Relaxed structures: Fm-3m CoSi2(110) on I4/mmm Ba2SnO4(001)

5 cells of CoSi2(110) on 6 of Ba2SnO4(001), with [1-11] along [2-10]; the film is strained by +4.7% and −1.2% in the plane and −2.0% along its normal. The learned potential PET-MAD placed the film on the substrate, for up to three pairs of terminations. DFT then relaxed up to 6 Å on each side of the interface, with the rest of the substrate held and the rest of the film rigid, and the same atoms of each slab alone.

The interface (36 Ba, 35 Co, 72 O, 70 Si and 18 Sn atoms), relaxed in r2SCAN+rVV10:
231
Lattice="4.1438 8.2876 0 -8.2876 8.2876 0 0 0 44.8" pbc="T T F"
O -0.004 0.003 6.671
O -4.148 4.147 6.671
O -0.004 4.147 6.671
O -4.148 8.291 6.671
O -0.004 8.291 6.671
O -4.148 12.435 6.671
Ba -2.071 2.072 6.768
Ba -6.215 6.216 6.768
Ba -2.071 6.216 6.768
Ba 2.072 6.216 6.768
Ba -6.215 10.36 6.768
Ba -2.071 10.36 6.768
O -0.002 2.074 8.713
O -2.075 4.144 8.713
Sn -0.004 4.145 8.71
O 2.069 4.144 8.713
O -4.146 6.217 8.713
O -0.002 6.217 8.713
O -6.219 8.288 8.713
Sn -4.147 8.289 8.71
O -2.075 8.288 8.713
Sn -0.004 8.289 8.71
O 2.069 8.288 8.713
Sn 4.14 8.289 8.71
O -4.146 10.361 8.713
O -0.002 10.361 8.713
Sn -4.147 12.432 8.71
O -2.075 12.432 8.713
Sn -0.004 12.433 8.71
O -4.146 14.505 8.713
Ba -2.076 6.215 10.655
Ba 2.067 6.215 10.655
Ba -6.22 10.359 10.655
Ba -2.076 10.359 10.655
Ba 2.068 10.359 10.655
Ba -2.076 14.503 10.655
O -0.001 0.005 10.779
O -4.145 4.149 10.779
O -0.001 4.149 10.779
O -4.145 8.293 10.779
O -0.001 8.293 10.779
O -4.145 12.436 10.779
O -2.072 2.072 13.275
O -6.216 6.216 13.275
O -2.072 6.216 13.275
O 2.072 6.216 13.275
O -6.216 10.36 13.275
O -2.072 10.36 13.275
Ba 0 0 13.4
Ba -4.144 4.144 13.4
Ba 0 4.144 13.4
Ba -4.144 8.288 13.4
Ba 0 8.288 13.4
Ba -4.144 12.431 13.4
Sn -2.072 2.072 15.346
O 0 2.072 15.346
O -2.072 4.144 15.346
O 2.072 4.144 15.346
Sn -6.216 6.216 15.346
O -4.144 6.216 15.346
Sn -2.072 6.216 15.346
O 0 6.216 15.346
Sn 2.072 6.216 15.346
O -6.216 8.288 15.346
O -2.072 8.288 15.346
O 2.072 8.288 15.346
Sn -6.216 10.36 15.346
O -4.144 10.36 15.346
Sn -2.072 10.36 15.346
O 0 10.36 15.346
O -2.072 12.431 15.346
O -4.144 14.503 15.346
Ba 0 0 17.293
Ba -4.144 4.144 17.293
Ba 0 4.144 17.293
Ba -4.144 8.288 17.293
Ba 0 8.288 17.293
Ba -4.144 12.431 17.293
O -2.072 2.072 17.417
O -6.216 6.216 17.417
O -2.072 6.216 17.417
O 2.072 6.216 17.417
O -6.216 10.36 17.417
O -2.072 10.36 17.417
O -0.017 0.088 19.937
O -4.017 4.141 19.915
O -0.001 4.144 19.869
O 0.023 8.2 19.937
O -4.14 8.287 19.897
O -4.261 12.434 19.913
Ba -6.215 6.232 20.05
Ba -2.086 6.232 20.043
Ba 2.092 6.241 20.048
Ba -6.197 10.342 20.043
Ba -2.067 10.343 20.05
Ba 2.058 10.335 20.048
O -2.069 12.431 21.839
Sn 0.003 4.144 21.88
O -4.13 6.213 21.94
O -6.222 8.295 21.95
O -4.15 10.362 21.94
O 0.017 10.351 21.927
O -4.154 14.512 21.926
Sn 0.001 0.016 22.007
Sn -4.133 4.143 21.973
Sn -4.141 8.288 21.969
O -2.059 8.28 21.951
Sn 0.006 8.272 22.007
O 2.076 8.288 21.989
Sn -4.148 12.432 21.971
O -0.01 2.134 22.128
O 2.009 4.132 22.128
O -2.002 4.156 22.14
O 0.016 6.154 22.127
Ba -2.094 10.394 23.949
Ba -2.046 14.471 23.946
Ba 2.18 6.234 24.004
Ba -2.095 6.299 24.025
O -4.141 8.286 23.982
O -0.002 8.317 24.026
Ba -6.187 10.281 24.029
Ba 1.968 10.334 24.007
O -4.071 12.447 23.972
O -0.071 12.414 23.974
O -4.133 16.549 24.026
O 0.04 4.15 24.775
Co 0.045 4.152 26.548
Si -2.252 4.58 27.208
Co -5.71 7.474 27.212
Si -0.208 8.807 27.23
Co -2.483 9.117 27.217
Si -5.944 12.009 27.206
Si -3.842 16.07 27.228
Si -1.013 2.194 27.275
Si 1.107 6.106 27.279
Si -3.453 7.023 27.273
Si -4.739 9.567 27.269
Co 0.899 10.798 27.252
Si -1.361 11.114 27.348
Si -2.687 13.761 27.348
Co -4.947 14.077 27.25
Co -0.344 0.883 28.962
Si 0.664 2.963 28.988
Si -0.571 5.338 28.989
Si -5.096 6.218 29.045
Si 2.744 7.081 29.028
Co 0.438 7.418 28.965
Si -1.837 7.894 29.03
Si -6.355 8.694 29.028
Si 1.495 9.507 29.029
Si -3.098 10.373 29.046
Co -2.808 5.78 29.072
Co -5.386 10.809 29.07
Si 0.263 12.032 29.062
Co -2.024 12.439 29.056
Si -4.312 12.844 29.061
Co 0.047 4.15 30.84
Si -0.978 2.067 30.874
Si -2.229 4.54 30.908
Si 1.074 6.233 30.874
Si -3.475 7.061 30.888
Co -5.755 7.463 30.875
Si -0.159 8.689 30.854
Co -2.438 9.127 30.875
Si -4.718 9.528 30.887
Co 0.889 10.751 30.877
Si -1.389 11.179 30.888
Si -5.964 12.049 30.907
Si -2.659 13.698 30.888
Co -4.937 14.125 30.877
Si -3.89 16.188 30.853
Co -0.366 0.835 32.722
Si 0.672 2.902 32.722
Si -0.578 5.399 32.722
Co -2.853 5.808 32.722
Si -5.129 6.217 32.722
Si 2.737 7.056 32.722
Co 0.463 7.465 32.722
Si -1.814 7.875 32.722
Si -6.379 8.714 32.722
Si 1.501 9.532 32.722
Si -3.064 10.371 32.722
Co -5.339 10.781 32.722
Si 0.251 12.029 32.722
Co -2.024 12.438 32.722
Si -4.3 12.847 32.722
Si -0.991 2.08 34.545
Si -2.233 4.564 34.547
Si 1.082 6.222 34.547
Si -3.478 7.052 34.545
Si -0.163 8.71 34.545
Si -4.72 9.537 34.547
Si -1.405 11.194 34.547
Si -5.964 12.025 34.545
Si -2.649 13.682 34.545
Si -3.891 16.167 34.547
Co 0.043 4.149 34.558
Co -5.758 7.464 34.558
Co -2.443 9.122 34.558
Co 0.872 10.779 34.558
Co -4.929 14.094 34.558
Co -0.37 0.835 36.419
Si 0.669 2.905 36.389
Si -0.578 5.399 36.39
Co -2.856 5.808 36.419
Si -5.133 6.221 36.389
Si 2.737 7.056 36.39
Co 0.459 7.465 36.419
Si -1.818 7.878 36.389
Si -6.38 8.714 36.39
Si 1.497 9.536 36.389
Si -3.065 10.371 36.39
Co -5.342 10.781 36.419
Si 0.251 12.029 36.39
Co -2.027 12.438 36.419
Si -4.304 12.851 36.389
Si -1.039 2.177 38.133
Si -2.183 4.469 38.129
Si 1.133 6.126 38.129
Si -3.525 7.149 38.133
Si -0.21 8.807 38.133
Si -4.669 9.441 38.129
Si -1.354 11.099 38.129
Si -6.011 12.122 38.133
Si -2.696 13.78 38.133
Si -3.84 16.071 38.129
Co 0.046 4.151 38.179
Co -5.756 7.465 38.179
Co -2.441 9.123 38.179
Co 0.875 10.781 38.179
Co -4.927 14.096 38.179

The strained slab of Fm-3m CoSi2(110) alone (35 Co and 70 Si atoms), relaxed in r2SCAN+rVV10:
105
Lattice="4.1438 8.2876 0 -8.2876 8.2876 0 0 0 24" pbc="T T F"
Co 0.05 4.151 6.458
Co -5.751 7.466 6.458
Co -2.437 9.123 6.458
Co 0.879 10.781 6.458
Co -4.923 14.096 6.458
Si -1.012 2.132 6.56
Si -2.204 4.511 6.56
Si 1.111 6.169 6.561
Si -3.498 7.105 6.56
Si -0.183 8.762 6.56
Si -4.69 9.484 6.56
Si -1.375 11.141 6.561
Si -5.984 12.077 6.56
Si -2.669 13.735 6.56
Si -3.861 16.114 6.56
Co -0.365 0.835 8.298
Si 0.668 2.917 8.306
Si -0.569 5.384 8.306
Co -2.851 5.808 8.298
Si -5.133 6.233 8.307
Si 2.747 7.041 8.307
Co 0.464 7.466 8.298
Si -1.818 7.89 8.306
Si -6.37 8.699 8.307
Si 1.497 9.548 8.306
Si -3.055 10.356 8.306
Co -5.337 10.781 8.298
Si 0.26 12.014 8.306
Co -2.022 12.438 8.298
Si -4.304 12.863 8.307
Si -0.988 2.083 10.159
Co 0.05 4.151 10.157
Si -2.227 4.561 10.159
Si 1.088 6.219 10.159
Si -3.474 7.055 10.159
Co -5.751 7.466 10.157
Si -0.159 8.713 10.159
Co -2.436 9.123 10.157
Si -4.714 9.534 10.159
Co 0.879 10.781 10.157
Si -1.398 11.191 10.159
Si -5.96 12.028 10.159
Si -2.645 13.685 10.159
Co -4.922 14.096 10.157
Si -3.885 16.164 10.159
Co -0.364 0.836 12.001
Si 0.675 2.902 12.001
Si -0.575 5.399 12.001
Co -2.85 5.808 12.001
Si -5.127 6.217 12.001
Si 2.74 7.057 12.001
Co 0.465 7.466 12.001
Si -1.812 7.875 12.001
Si -6.376 8.714 12.001
Si 1.504 9.532 12.001
Si -3.061 10.372 12.001
Co -5.336 10.781 12.001
Si 0.254 12.029 12.001
Co -2.021 12.438 12.001
Si -4.298 12.847 12.001
Si -0.989 2.08 13.825
Co 0.046 4.149 13.837
Si -2.231 4.564 13.826
Si 1.084 6.222 13.826
Si -3.475 7.052 13.825
Co -5.755 7.464 13.837
Si -0.16 8.71 13.825
Co -2.44 9.122 13.837
Si -4.717 9.537 13.826
Co 0.875 10.78 13.837
Si -1.402 11.194 13.826
Si -5.962 12.025 13.825
Si -2.647 13.683 13.825
Co -4.926 14.095 13.837
Si -3.888 16.167 13.826
Co -0.367 0.835 15.698
Si 0.671 2.906 15.668
Si -0.576 5.399 15.669
Co -2.853 5.808 15.698
Si -5.13 6.221 15.668
Si 2.739 7.056 15.669
Co 0.462 7.466 15.698
Si -1.815 7.878 15.668
Si -6.377 8.714 15.669
Si 1.5 9.536 15.668
Si -3.062 10.371 15.669
Co -5.34 10.781 15.698
Si 0.253 12.029 15.669
Co -2.024 12.438 15.698
Si -4.301 12.851 15.668
Si -1.036 2.177 17.413
Si -2.18 4.469 17.408
Si 1.135 6.126 17.408
Si -3.523 7.15 17.413
Si -0.208 8.807 17.413
Si -4.666 9.441 17.408
Si -1.351 11.099 17.408
Si -6.009 12.122 17.413
Si -2.694 13.78 17.413
Si -3.838 16.071 17.408
Co 0.048 4.151 17.458
Co -5.753 7.466 17.458
Co -2.438 9.123 17.458
Co 0.877 10.781 17.458
Co -4.924 14.096 17.458
